Relaxed point defects in Y3Ga5O12 (Ia-3d)

Each is one defect in a periodic cell, named by the atoms that it adds and removes. Nearby atoms may have rearranged, and its site needn't be the most stable one. Unless it was free, the lattice is the bulk crystal's, which may come from another functional.

One O vacancy (Ga20O47Y12, charge +2), loosely relaxed in r2SCAN:
79
Lattice="6.1412 6.1412 -6.1412 6.1412 6.1412 6.1412 6.1412 -6.1412 -6.1412" pbc="T T T"
O 11.935 0.701 -10.452
Ga 10.717 0.003 -9.275
Ga 9.245 3.042 -9.21
O 13.512 2.357 -8.873
O 9.576 1.231 -8.487
Ga 12.309 3.046 -7.657
O 8.503 3.499 -7.397
O 8.021 -0.307 -6.788
O 6.826 -4.315 -6.481
O 12.963 4.342 -6.509
O 11.725 1.812 -6.348
Ga 9.244 -1.513 -6.122
Ga 6.151 -0.016 -6.149
Y 9.2 1.563 -6.126
Ga 9.236 4.633 -6.122
Y 15.328 4.602 -6.129
Ga 18.375 6.165 -6.115
O 6.831 1.84 -5.803
O 7.967 5.823 -5.505
O 14.106 6.494 -5.454
O 10.539 -0.308 -5.425
O 8.543 -2.703 -4.896
O 14.565 2.67 -4.873
O 9.906 3.422 -4.916
Y 6.142 -3.066 -4.61
Ga 6.138 3.081 -4.618
Y 12.257 3.294 -4.604
O 6.471 -0.693 -4.311
O 11.936 5.515 -4.315
O 8.871 1.217 -3.772
O 15.659 4.916 -3.795
O 9.544 7.359 -3.755
O 4.884 2.406 -3.428
O 7.384 3.741 -3.428
O 13.517 8.552 -3.395
Y 4.659 0.039 -3.116
Ga 7.656 0.003 -3.085
Ga 9.216 3.048 -3.087
Ga 15.33 3.095 -3.071
Y 7.688 6.113 -3.133
Ga 10.744 6.151 -3.053
Y 13.816 6.173 -3.062
Ga 9.192 9.186 -3.057
Y 10.637 -0.068 -3.03
O 11.16 2.26 -2.837
O 4.923 -2.415 -2.703
O 13.5 3.807 -2.723
O 8.843 -1.227 -2.377
O 9.575 4.881 -2.404
O 2.729 1.236 -2.346
O 6.478 0.72 -1.866
O 5.784 5.412 -1.946
O 11.952 6.823 -1.834
Ga 12.29 3.032 -1.553
Y 6.141 3.056 -1.559
Y 12.236 9.154 -1.525
O 8.554 2.731 -1.25
O 3.752 3.434 -1.235
O 9.859 8.87 -1.205
O 4.3 -0.31 -0.7
O 10.411 0.327 -0.682
O 7.962 6.452 -0.679
O 11.602 4.281 -0.365
Ga 6.099 6.081 -0.225
Ga 6.143 0.049 -0.026
Ga 9.195 1.539 0.008
Y 3.094 1.576 0.033
Y 9.24 4.602 -0.028
Ga 9.18 7.666 0.022
O 5.47 1.877 0.329
O 11.605 10.452 0.314
O 6.81 4.356 0.359
O 10.44 6.475 0.669
O 9.893 2.735 1.232
Ga 6.141 3.093 1.546
O 8.903 4.909 2.396
O 4.886 3.741 2.748
Ga 7.917 5.892 3.508
O 6.378 5.495 4.237

One O vacancy (Ga20O47Y12, charge +1, atomic moments summing to 0.6 μB), loosely relaxed in r2SCAN:
79
Lattice="6.1412 6.1412 -6.1412 6.1412 6.1412 6.1412 6.1412 -6.1412 -6.1412" pbc="T T T"
O 11.949 0.686 -10.461
Ga 10.734 0.004 -9.266
Ga 9.215 3.07 -9.199
O 13.508 2.363 -8.863
O 9.578 1.226 -8.501
Ga 12.298 3.045 -7.649
O 8.525 3.395 -7.36
O 8.015 -0.321 -6.78
O 6.83 -4.299 -6.47
O 12.959 4.335 -6.498
O 11.708 1.813 -6.351
Ga 9.209 4.62 -6.162
Ga 9.244 -1.526 -6.115
Ga 6.142 -0.008 -6.131
Y 9.211 1.548 -6.112
Y 15.345 4.605 -6.13
O 6.83 1.835 -5.792
O 7.979 5.806 -5.471
O 14.118 6.488 -5.455
O 10.528 -0.327 -5.418
O 8.543 -2.719 -4.894
O 14.592 2.703 -4.896
O 9.903 3.432 -4.917
Y 6.138 -3.069 -4.598
Ga 6.138 3.073 -4.611
Y 12.258 3.26 -4.595
O 6.456 -0.694 -4.293
O 11.946 5.505 -4.305
O 8.879 1.213 -3.756
O 15.672 4.912 -3.782
O 9.546 7.363 -3.75
O 4.894 2.401 -3.418
O 7.383 3.738 -3.416
O 13.515 8.535 -3.407
Y 4.585 0.005 -3.067
Ga 7.655 0 -3.078
Ga 9.222 3.053 -3.081
Ga 15.337 3.083 -3.068
Y 7.69 6.112 -3.12
Y 13.828 6.171 -3.05
Ga 9.202 9.19 -3.058
Y 10.69 -0.061 -3.012
Ga 10.75 6.155 -3.05
O 11.128 2.302 -2.803
O 4.91 -2.413 -2.691
O 13.501 3.802 -2.722
O 8.858 -1.228 -2.38
O 2.712 1.249 -2.394
O 9.575 4.89 -2.396
O 6.474 0.708 -1.852
O 5.793 5.43 -1.914
O 11.958 6.825 -1.828
Y 6.144 3.049 -1.552
Ga 12.291 3.047 -1.542
Y 12.286 9.197 -1.527
O 8.558 2.729 -1.239
O 3.757 3.426 -1.228
O 9.874 8.873 -1.212
O 4.298 -0.315 -0.687
O 10.434 0.329 -0.683
O 7.967 6.456 -0.67
O 11.6 4.286 -0.35
Ga 6.115 6.083 -0.16
Ga 6.141 0.04 -0.016
Ga 12.284 0.007 -0.012
Y 3.065 1.548 -0.001
Ga 9.212 1.535 0.01
Y 9.235 4.597 0
Ga 9.19 7.672 0.013
O 5.46 1.864 0.334
O 6.815 4.324 0.341
O 11.609 10.446 0.322
O 10.434 6.48 0.678
O 9.899 2.728 1.243
Ga 6.138 3.082 1.542
O 8.882 4.914 2.392
O 4.901 3.743 2.751
Ga 7.656 6.171 3.013
O 6.467 5.477 4.264

One Y vacancy (Ga20O48Y11, charge -3), relaxed in r2SCAN:
79
Lattice="6.1412 6.1412 -6.1412 6.1412 6.1412 6.1412 6.1412 -6.1412 -6.1412" pbc="T T T"
O 11.772 0.781 -10.567
Ga 9.213 -3.064 -9.208
Ga 10.861 -0.003 -9.216
O 13.518 2.577 -8.886
O 9.57 1.222 -8.552
Ga 12.29 3.093 -7.676
O 8.527 3.375 -7.385
O 8.001 -0.333 -6.847
O 6.833 -4.282 -6.518
O 11.595 1.859 -6.483
O 12.97 4.308 -6.451
Ga 9.238 -1.538 -6.17
Y 9.228 1.525 -6.155
Ga 9.207 4.6 -6.17
Y 15.371 4.614 -6.136
Ga 6.157 6.146 -6.109
O 6.829 1.83 -5.839
O 7.979 5.81 -5.653
O 10.436 -0.335 -5.438
O 14.142 6.473 -5.446
O 8.522 -2.698 -4.935
O 14.668 2.764 -4.906
O 9.902 3.406 -4.936
Y 6.169 -3.141 -4.585
Ga 6.149 3.045 -4.614
Y 12.267 3.078 -4.6
O 6.486 -0.655 -4.301
O 12.595 0.698 -4.29
O 11.927 5.475 -4.3
O 9.724 7.492 -3.858
O 8.902 1.216 -3.773
O 15.71 4.916 -3.739
O 4.891 2.375 -3.427
O 7.377 3.563 -3.405
O 13.496 8.51 -3.407
Y 4.606 -0.001 -3.075
Ga 7.695 -0.001 -3.076
Y 10.749 -0.001 -3.074
Ga 9.199 3.106 -3.069
Ga 10.635 6.139 -3.076
Y 13.818 6.14 -3.075
Ga 9.199 9.175 -3.08
O 4.892 -2.378 -2.723
O 11.06 2.364 -2.74
O 13.495 3.77 -2.742
O 8.901 -1.218 -2.378
O 2.727 1.224 -2.419
O 9.722 4.79 -2.292
O 11.927 6.805 -1.852
O 6.487 0.653 -1.85
O 5.631 5.357 -1.722
Y 6.168 3.139 -1.566
Ga 12.258 3.093 -1.537
Y 12.268 9.202 -1.548
O 8.521 2.697 -1.215
O 3.71 3.352 -1.227
O 9.901 8.873 -1.215
O 4.324 -0.354 -0.699
O 10.437 0.333 -0.711
O 7.978 6.47 -0.495
O 11.645 4.293 -0.287
Y 9.187 4.632 -0.073
Ga 6.141 0.007 0.004
Ga 9.24 1.536 0.019
Ga 6.155 6.136 -0.039
Ga 12.282 6.133 -0.014
Ga 9.207 7.679 0.02
Y 3.046 1.507 0.065
O 5.504 1.846 0.278
O 11.596 10.421 0.334
O 6.833 4.281 0.369
O 10.465 6.493 0.69
O 9.852 2.786 1.219
Ga 6.117 3.045 1.529
O 8.869 4.914 2.411
O 4.919 3.776 2.732
Ga 9.215 3.061 3.059
Ga 7.661 6.14 3.067
O 6.454 5.441 4.284

One Y vacancy (Ga20O48Y11, charge -2, atomic moments summing to 0.9 μB), relaxed in r2SCAN:
79
Lattice="6.1412 6.1412 -6.1412 6.1412 6.1412 6.1412 6.1412 -6.1412 -6.1412" pbc="T T T"
O 11.795 0.781 -10.551
Ga 9.216 -3.062 -9.215
Ga 10.844 -0.003 -9.216
Ga 9.218 3.06 -9.217
O 13.522 2.57 -8.886
O 9.572 1.22 -8.546
Ga 12.282 3.086 -7.676
O 8.529 3.381 -7.381
O 7.994 -0.331 -6.844
O 6.828 -4.282 -6.513
O 11.597 1.849 -6.484
O 12.968 4.304 -6.458
Ga 9.228 -1.535 -6.169
Y 9.224 1.528 -6.156
Ga 9.215 4.599 -6.163
Y 15.367 4.61 -6.135
Ga 6.153 6.145 -6.122
Ga 12.28 6.142 -6.137
O 6.826 1.835 -5.833
O 7.975 5.811 -5.649
O 10.441 -0.339 -5.449
O 14.136 6.471 -5.448
O 8.527 -2.706 -4.936
O 14.67 2.758 -4.91
O 9.9 3.407 -4.927
Y 6.17 -3.112 -4.589
Ga 6.141 3.053 -4.614
Y 12.273 3.08 -4.604
O 6.485 -0.661 -4.304
O 12.599 0.699 -4.288
O 11.926 5.47 -4.299
O 9.702 7.476 -3.855
O 8.897 1.214 -3.772
O 15.712 4.918 -3.746
O 4.894 2.376 -3.425
O 7.382 3.57 -3.404
O 13.503 8.512 -3.405
Y 4.605 -0.001 -3.076
Ga 7.687 -0.001 -3.076
Y 10.751 -0.001 -3.075
Ga 9.2 3.092 -3.071
Ga 10.656 6.139 -3.077
Y 13.82 6.14 -3.075
Ga 9.199 9.189 -3.078
O 4.896 -2.378 -2.725
O 11.054 2.378 -2.736
O 13.502 3.769 -2.745
O 8.897 -1.216 -2.378
O 2.727 1.228 -2.412
O 9.702 4.805 -2.296
O 11.925 6.811 -1.853
O 6.486 0.659 -1.847
O 5.652 5.356 -1.738
Y 6.17 3.111 -1.562
Ga 12.269 3.095 -1.54
Y 12.273 9.2 -1.544
O 8.527 2.704 -1.214
O 3.723 3.37 -1.234
O 9.899 8.872 -1.224
O 4.32 -0.351 -0.697
O 10.442 0.336 -0.699
O 7.974 6.469 -0.502
O 11.632 4.3 -0.305
Y 3.044 1.512 0.035
Ga 9.23 1.534 0.019
Y 9.185 4.627 -0.044
Ga 6.153 6.135 -0.027
Ga 12.28 6.139 -0.014
Ga 9.214 7.681 0.012
O 5.491 1.84 0.296
O 11.597 10.43 0.335
O 6.827 4.28 0.363
O 10.46 6.491 0.688
O 9.866 2.769 1.226
Ga 6.127 3.045 1.532
O 8.869 4.911 2.405
O 4.912 3.761 2.729
Ga 7.668 6.14 3.067
O 6.458 5.44 4.281

One Ga vacancy (Ga19O48Y12, charge -3), loosely relaxed in r2SCAN:
79
Lattice="6.1412 6.1412 -6.1412 6.1412 6.1412 6.1412 6.1412 -6.1412 -6.1412" pbc="T T T"
O 11.949 0.67 -10.451
Ga 9.207 -3.062 -9.198
Ga 10.748 -0.001 -9.212
O 13.489 2.394 -8.878
O 9.546 1.239 -8.542
Ga 12.273 3.047 -7.688
O 8.531 3.401 -7.378
O 8.006 -0.335 -6.818
O 13.027 4.274 -6.565
O 6.823 -4.307 -6.473
O 11.583 1.857 -6.464
Ga 9.222 -1.524 -6.165
Ga 12.288 0.014 -6.151
Y 9.196 1.531 -6.155
Ga 9.229 4.594 -6.142
Y 15.339 4.609 -6.129
Ga 6.147 6.127 -6.133
Ga 12.287 6.107 -6.111
O 6.885 1.866 -5.717
O 10.448 -0.331 -5.459
O 7.978 5.766 -5.49
O 14.148 6.475 -5.466
O 8.468 -2.647 -4.937
O 14.672 2.739 -4.906
O 9.868 3.38 -4.913
Y 6.157 -3.084 -4.604
Ga 6.132 3.093 -4.595
Y 12.252 3.168 -4.594
O 12.069 5.326 -4.405
O 6.466 -0.66 -4.3
O 12.617 0.664 -4.301
O 9.427 7.473 -3.887
O 8.887 1.229 -3.732
O 15.687 4.902 -3.742
O 4.906 2.387 -3.402
O 7.348 3.746 -3.405
O 13.517 8.56 -3.446
Y 4.601 0 -3.071
Ga 7.677 -0.001 -3.071
Y 10.752 0 -3.071
Y 7.91 6.141 -3.071
Y 13.585 6.141 -3.07
Ga 9.209 3.101 -3.037
O 4.907 -2.388 -2.741
O 11.05 2.367 -2.717
O 13.517 3.722 -2.697
O 8.887 -1.229 -2.411
O 2.737 1.23 -2.407
O 9.427 4.808 -2.256
O 6.466 0.66 -1.842
O 5.808 5.47 -1.833
O 12.068 6.956 -1.739
Y 6.157 3.084 -1.541
Ga 12.266 3.07 -1.524
Y 12.253 9.113 -1.547
O 8.468 2.646 -1.205
O 3.77 3.392 -1.213
O 9.868 8.902 -1.23
O 4.304 -0.354 -0.704
O 10.448 0.329 -0.683
O 7.978 6.516 -0.652
O 11.627 4.299 -0.31
Y 9.243 4.617 -0.099
Ga 9.223 1.524 0.021
Ga 12.286 6.175 -0.032
Ga 9.229 7.688 -0.001
Y 3.101 1.523 0.098
O 5.486 1.842 0.308
O 6.823 4.306 0.33
O 11.583 10.424 0.322
O 10.445 6.495 0.703
O 9.912 2.747 1.212
Ga 6.125 3.071 1.523
O 8.879 4.91 2.405
O 4.909 3.773 2.716
Ga 3.067 3.039 3.035
Ga 9.207 3.061 3.056
Ga 7.677 6.141 3.07
O 6.475 5.476 4.3

One Ga vacancy (Ga19O48Y12, charge -2, atomic moments summing to 0.8 μB), loosely relaxed in r2SCAN:
79
Lattice="6.1412 6.1412 -6.1412 6.1412 6.1412 6.1412 6.1412 -6.1412 -6.1412" pbc="T T T"
O 11.952 0.675 -10.446
Ga 10.747 -0.001 -9.212
O 13.498 2.394 -8.872
O 9.543 1.233 -8.534
Ga 12.275 3.053 -7.681
O 8.528 3.404 -7.371
O 8 -0.344 -6.813
O 6.825 -4.302 -6.479
O 11.589 1.85 -6.467
O 13.008 4.285 -6.537
Ga 9.223 -1.534 -6.156
Y 9.201 1.529 -6.153
Ga 9.228 4.599 -6.139
Y 15.343 4.612 -6.131
Ga 6.148 6.135 -6.135
Ga 12.287 6.131 -6.132
O 6.866 1.854 -5.748
O 10.448 -0.337 -5.461
O 7.979 5.778 -5.486
O 14.142 6.485 -5.472
O 8.488 -2.681 -4.927
O 14.669 2.737 -4.913
O 9.882 3.387 -4.915
Y 6.152 -3.086 -4.603
Ga 6.133 3.086 -4.603
Y 12.259 3.132 -4.596
O 12.06 5.364 -4.4
O 6.472 -0.676 -4.295
O 12.615 0.669 -4.3
O 9.432 7.462 -3.866
O 8.883 1.228 -3.743
O 15.685 4.908 -3.75
O 4.907 2.392 -3.407
O 7.357 3.746 -3.413
O 13.512 8.552 -3.431
Y 4.611 -0.001 -3.071
Ga 7.678 0 -3.071
Y 10.745 0 -3.071
Ga 9.211 3.086 -3.057
Ga 15.347 3.08 -3.068
Y 7.854 6.14 -3.07
Y 13.64 6.14 -3.073
Ga 15.347 9.202 -3.074
O 4.908 -2.394 -2.736
O 11.05 2.372 -2.724
O 13.513 3.73 -2.711
O 8.883 -1.228 -2.4
O 2.739 1.23 -2.405
O 9.431 4.82 -2.276
O 6.472 0.675 -1.847
O 5.811 5.465 -1.838
O 12.059 6.917 -1.743
Y 6.152 3.085 -1.541
Ga 12.267 3.075 -1.528
Y 12.259 9.152 -1.546
O 8.488 2.679 -1.216
O 3.764 3.396 -1.224
O 9.882 8.895 -1.228
O 4.303 -0.348 -0.704
O 10.449 0.336 -0.682
O 7.979 6.504 -0.657
O 11.612 4.293 -0.312
Y 9.233 4.617 -0.055
Ga 9.224 1.534 0.013
Ga 6.148 6.147 -0.008
Ga 12.286 6.149 -0.01
Ga 9.228 7.683 -0.004
Y 3.092 1.523 0.053
O 5.471 1.847 0.31
O 6.825 4.301 0.336
O 11.589 10.432 0.325
O 10.444 6.489 0.703
O 9.905 2.744 1.223
Ga 6.126 3.065 1.527
O 8.88 4.91 2.404
O 4.909 3.769 2.722
Ga 3.07 3.056 3.056
Ga 7.677 6.141 3.07
O 6.475 5.472 4.299

One interstitial Y atom (Ga20O48Y13, charge +3), loosely relaxed in r2SCAN:
81
Lattice="6.1412 6.1412 -6.1412 6.1412 6.1412 6.1412 6.1412 -6.1412 -6.1412" pbc="T T T"
Ga 12.235 -0.038 -12.228
O 11.776 0.228 -10.322
O 13.488 2.273 -9.052
Ga 10.613 -0.869 -8.938
Y 11.217 1.754 -8.842
O 9.544 0.642 -8.294
Ga 12.899 3.56 -7.77
O 8.776 3.316 -7.523
O 7.858 -0.43 -6.726
O 11.847 2 -6.709
O 6.756 -4.29 -6.34
O 13.077 4.464 -6.261
Ga 9.302 -1.452 -6.215
Ga 9.303 4.56 -6.205
Y 9.101 1.487 -6.089
Y 15.368 4.632 -6.104
O 6.868 1.921 -5.87
O 10.494 -0.234 -5.499
O 7.999 5.725 -5.528
O 14.114 6.604 -5.344
O 8.695 -2.707 -5.012
O 14.582 2.609 -4.957
O 9.876 3.339 -4.947
Y 6.473 -2.588 -4.76
Y 12.238 3.071 -4.664
Ga 6.151 3.063 -4.613
O 6.501 -0.424 -4.348
O 12.592 0.72 -4.302
O 11.905 5.462 -4.287
O 15.485 4.724 -3.918
O 9.555 7.334 -3.804
O 8.911 1.192 -3.707
O 4.913 2.419 -3.405
O 7.405 3.67 -3.393
O 13.377 8.57 -3.412
Ga 15.233 2.953 -3.171
Y 7.729 6 -3.179
Y 10.773 0.03 -3.098
Y 4.644 0.086 -3.057
Ga 10.734 6.13 -3.061
Ga 9.249 9.125 -3.137
Ga 7.66 0.09 -3.017
Ga 9.26 3.038 -3.049
Y 13.76 6.054 -3.044
O 5.317 -2.158 -2.766
O 11.046 2.341 -2.741
O 13.455 3.682 -2.713
O 8.45 -1.456 -2.361
O 9.57 4.867 -2.41
O 2.724 1.267 -2.302
O 11.904 6.876 -1.853
O 6.497 0.751 -1.773
O 5.963 5.524 -1.8
Y 6.269 3.03 -1.487
Ga 12.229 3.009 -1.516
O 3.895 3.753 -1.484
Y 12.164 9.219 -1.535
O 9.842 8.893 -1.278
O 8.625 2.744 -1.135
O 4.339 -0.318 -0.687
O 10.405 0.329 -0.697
O 8.049 6.436 -0.743
O 11.528 4.32 -0.381
Y 9.239 4.658 -0.056
Ga 9.213 7.667 -0.05
Y 3.03 1.47 0.007
Ga 6.235 6.212 0.003
Ga 12.231 6.253 -0.047
Ga 6.145 0.103 0.088
Ga 9.272 1.555 0.128
O 5.349 1.914 0.323
O 11.566 10.386 0.307
O 6.856 4.317 0.381
O 10.464 6.531 0.67
O 9.968 2.661 1.538
Ga 6.017 3.145 1.514
O 8.873 5.086 2.334
O 4.825 3.842 2.739
Ga 8.814 3.355 2.898
Ga 7.638 6.248 3.098
O 6.491 5.459 4.303

One interstitial Y atom (Ga20O48Y13, charge +2, atomic moments summing to 0.8 μB), loosely relaxed in r2SCAN:
81
Lattice="6.1412 6.1412 -6.1412 6.1412 6.1412 6.1412 6.1412 -6.1412 -6.1412" pbc="T T T"
Ga 12.232 -0.025 -12.229
O 11.751 0.215 -10.313
O 13.485 2.27 -9.076
Ga 10.642 -0.88 -8.938
Y 11.159 1.789 -8.899
O 9.59 0.563 -8.219
Ga 12.915 3.523 -7.771
O 8.471 3.411 -7.335
O 7.85 -0.409 -6.727
O 11.839 1.994 -6.734
O 6.754 -4.277 -6.362
O 13.086 4.451 -6.267
Ga 9.292 -1.434 -6.225
Y 9.065 1.509 -6.075
Ga 9.243 4.595 -6.138
Y 15.378 4.629 -6.105
O 6.818 1.888 -5.84
O 10.494 -0.227 -5.5
O 7.978 5.801 -5.478
O 14.145 6.613 -5.371
O 8.684 -2.685 -5.009
O 14.589 2.607 -4.956
O 9.898 3.352 -4.932
Y 6.431 -2.595 -4.78
Y 12.245 3.066 -4.669
Ga 6.135 3.064 -4.61
O 6.492 -0.429 -4.36
O 12.603 0.715 -4.311
O 11.927 5.47 -4.285
O 15.493 4.724 -3.909
O 9.571 7.349 -3.806
O 8.899 1.19 -3.714
O 4.908 2.424 -3.394
O 7.407 3.679 -3.422
O 13.403 8.547 -3.404
Ga 15.23 2.95 -3.162
Y 7.714 6.03 -3.152
Y 10.774 0.024 -3.109
Y 4.638 0.069 -3.05
Ga 9.252 3.05 -3.059
Ga 10.742 6.136 -3.065
Ga 9.26 9.136 -3.143
Ga 7.652 0.073 -3.028
Y 13.782 6.084 -3.048
O 5.375 -2.109 -2.753
O 11.04 2.34 -2.745
O 13.457 3.683 -2.728
O 8.477 -1.449 -2.362
O 9.566 4.881 -2.418
O 2.72 1.252 -2.312
O 11.907 6.893 -1.861
O 6.491 0.732 -1.778
O 5.989 5.41 -1.782
Y 6.278 3.028 -1.484
Ga 12.227 3.022 -1.533
O 3.865 3.706 -1.457
Y 12.212 9.241 -1.526
O 9.832 8.889 -1.275
O 8.597 2.739 -1.185
O 4.316 -0.325 -0.659
O 10.408 0.301 -0.738
O 8.04 6.431 -0.738
O 11.554 4.369 -0.436
Ga 12.213 6.251 -0.057
Ga 9.209 7.659 -0.053
Y 3.037 1.508 0
Y 9.247 4.621 -0.026
Ga 6.228 6.201 -0.009
Ga 6.151 0.093 0.083
Ga 9.308 1.563 0.069
O 5.37 1.906 0.328
O 11.568 10.395 0.309
O 6.872 4.305 0.396
O 10.442 6.513 0.68
O 10.118 2.724 1.297
Ga 6.056 3.123 1.53
O 8.877 5.032 2.365
O 4.848 3.838 2.74
Ga 8.897 3.294 3.025
Ga 7.647 6.211 3.087
O 6.473 5.491 4.302

One interstitial Ga atom (Ga21O48Y12, charge +3), loosely relaxed in r2SCAN:
81
Lattice="6.1412 6.1412 -6.1412 6.1412 6.1412 6.1412 6.1412 -6.1412 -6.1412" pbc="T T T"
O 11.947 0.699 -10.517
Ga 10.734 -0.188 -9.477
O 13.38 2.323 -8.815
O 9.777 1.269 -8.623
Ga 11.601 1.804 -8.133
Ga 12.962 4.034 -8.12
O 11.918 -0.267 -8.049
O 8.58 3.344 -7.401
O 7.988 -0.318 -6.829
O 6.817 -4.321 -6.552
O 13 4.368 -6.375
O 11.534 1.794 -6.339
Ga 9.2 -1.555 -6.151
Ga 9.244 4.588 -6.188
Y 15.367 4.586 -6.073
Ga 12.27 6.178 -6.051
Y 9.17 1.529 -6.045
O 6.827 1.823 -5.748
O 7.985 5.775 -5.502
O 10.418 -0.385 -5.41
O 14.139 6.514 -5.413
O 8.51 -2.777 -4.91
O 14.657 2.686 -4.91
O 9.86 3.436 -4.892
Y 6.127 -3.092 -4.779
Ga 6.127 3.065 -4.584
Y 12.271 3.076 -4.643
O 6.441 -0.727 -4.29
O 11.951 5.466 -4.256
O 12.611 0.647 -4.236
O 8.92 1.255 -3.759
O 15.601 4.834 -3.792
O 9.536 7.336 -3.763
O 4.902 2.367 -3.389
O 7.322 3.768 -3.352
O 13.494 8.521 -3.403
Ga 7.635 0.161 -3.206
Y 10.764 0 -3.065
Y 4.553 0.073 -3.116
Ga 9.237 3.103 -3.056
Y 7.737 6.053 -3.136
Y 13.79 6.134 -3.056
Ga 9.303 9.137 -3.144
Ga 10.752 6.138 -3.042
O 11.04 2.368 -2.758
O 5.074 -2.514 -2.664
O 13.515 3.761 -2.748
O 8.537 -1.339 -2.421
O 2.714 1.211 -2.365
O 9.559 4.91 -2.366
O 6.468 0.613 -1.854
O 11.938 6.861 -1.833
Ga 12.274 3.065 -1.599
Y 6.147 2.966 -1.511
Y 12.281 9.198 -1.505
O 3.781 3.426 -1.253
O 9.83 8.9 -1.265
O 8.52 2.711 -1.248
O 4.332 -0.345 -0.71
O 10.411 0.286 -0.723
O 7.95 6.445 -0.671
O 11.601 4.302 -0.391
Y 3.062 1.507 -0.033
Ga 9.22 1.53 -0.018
Y 9.208 4.609 -0.031
Ga 12.254 6.14 -0.031
Ga 9.176 7.664 -0.03
Ga 6.147 6.103 0.118
O 6.781 4.279 0.293
O 5.436 1.832 0.363
O 11.575 10.446 0.387
O 10.435 6.484 0.655
O 9.906 2.75 1.219
Ga 6.127 3.076 1.541
O 8.903 4.905 2.397
O 4.901 3.772 2.748
Ga 9.135 3.09 3.009
Ga 7.679 6.106 3.104
Ga 9.163 9.153 3.079
O 6.482 5.389 4.302
Ga 6.163 6.119 6.079

One interstitial Ga atom (Ga21O48Y12, charge +1), loosely relaxed in r2SCAN:
81
Lattice="6.1412 6.1412 -6.1412 6.1412 6.1412 6.1412 6.1412 -6.1412 -6.1412" pbc="T T T"
O 11.746 -0.008 -10.322
Ga 11.01 1.539 -9.493
Ga 10.616 -0.896 -8.869
O 13.63 2.484 -8.913
O 9.654 0.736 -8.437
Ga 12.233 3.086 -7.783
O 8.627 3.412 -7.413
O 7.937 -0.32 -6.808
O 11.615 1.859 -6.497
O 12.933 4.312 -6.539
O 6.721 -4.283 -6.306
Ga 9.236 -1.454 -6.172
Y 15.303 4.589 -6.205
Y 9.24 1.537 -6.136
Ga 9.242 4.64 -6.149
O 6.875 1.893 -5.84
O 10.477 -0.313 -5.455
O 7.97 5.817 -5.479
O 14.083 6.514 -5.478
O 8.631 -2.685 -4.972
O 14.575 2.64 -4.977
O 9.907 3.432 -4.933
Y 6.366 -2.704 -4.606
Ga 6.16 3.109 -4.641
Y 12.252 3.094 -4.642
O 6.524 -0.508 -4.324
O 12.594 0.726 -4.299
O 11.937 5.459 -4.33
O 15.48 4.756 -3.924
O 8.91 1.26 -3.775
O 9.554 7.371 -3.801
O 4.909 2.506 -3.407
O 7.408 3.731 -3.43
O 13.616 8.568 -3.396
Ga 15.212 2.997 -3.171
Y 10.754 0.018 -3.071
Y 4.63 0.175 -3.101
Ga 9.238 3.086 -3.094
Y 7.658 6.128 -3.082
Ga 10.742 6.147 -3.107
Y 13.797 6.127 -3.103
Ga 7.715 0.073 -3.05
O 4.894 -2.011 -2.721
O 11.036 2.375 -2.722
O 13.443 3.706 -2.695
O 8.895 -1.198 -2.429
O 9.55 4.925 -2.408
O 2.704 1.303 -2.314
O 11.942 6.865 -1.897
O 6.502 0.737 -1.837
O 5.981 5.345 -1.725
Y 6.285 3.037 -1.492
Ga 12.221 3.034 -1.485
Y 12.288 9.21 -1.55
O 3.823 3.733 -1.444
O 9.92 8.878 -1.264
O 8.587 2.759 -1.217
O 4.28 -0.248 -0.665
O 10.423 0.338 -0.673
O 8.014 6.467 -0.713
O 11.576 4.356 -0.345
Ga 9.222 7.681 -0.067
Ga 6.122 0.003 -0.021
Y 3.038 1.54 0.035
Ga 9.202 1.534 0.008
Y 9.242 4.656 -0.042
Ga 6.192 6.156 0.033
Ga 12.283 6.235 -0.048
Ga 12.229 12.222 0.032
O 11.572 10.366 0.227
O 5.431 1.895 0.328
O 6.922 4.292 0.402
O 10.484 6.548 0.656
O 9.897 2.681 1.328
Ga 6.186 3.066 1.546
O 8.857 5.115 2.302
O 4.959 3.762 2.73
Ga 9.144 3.427 3.043
Ga 3.15 3.078 3.057
Ga 7.64 6.249 3.086
O 6.503 5.492 4.31
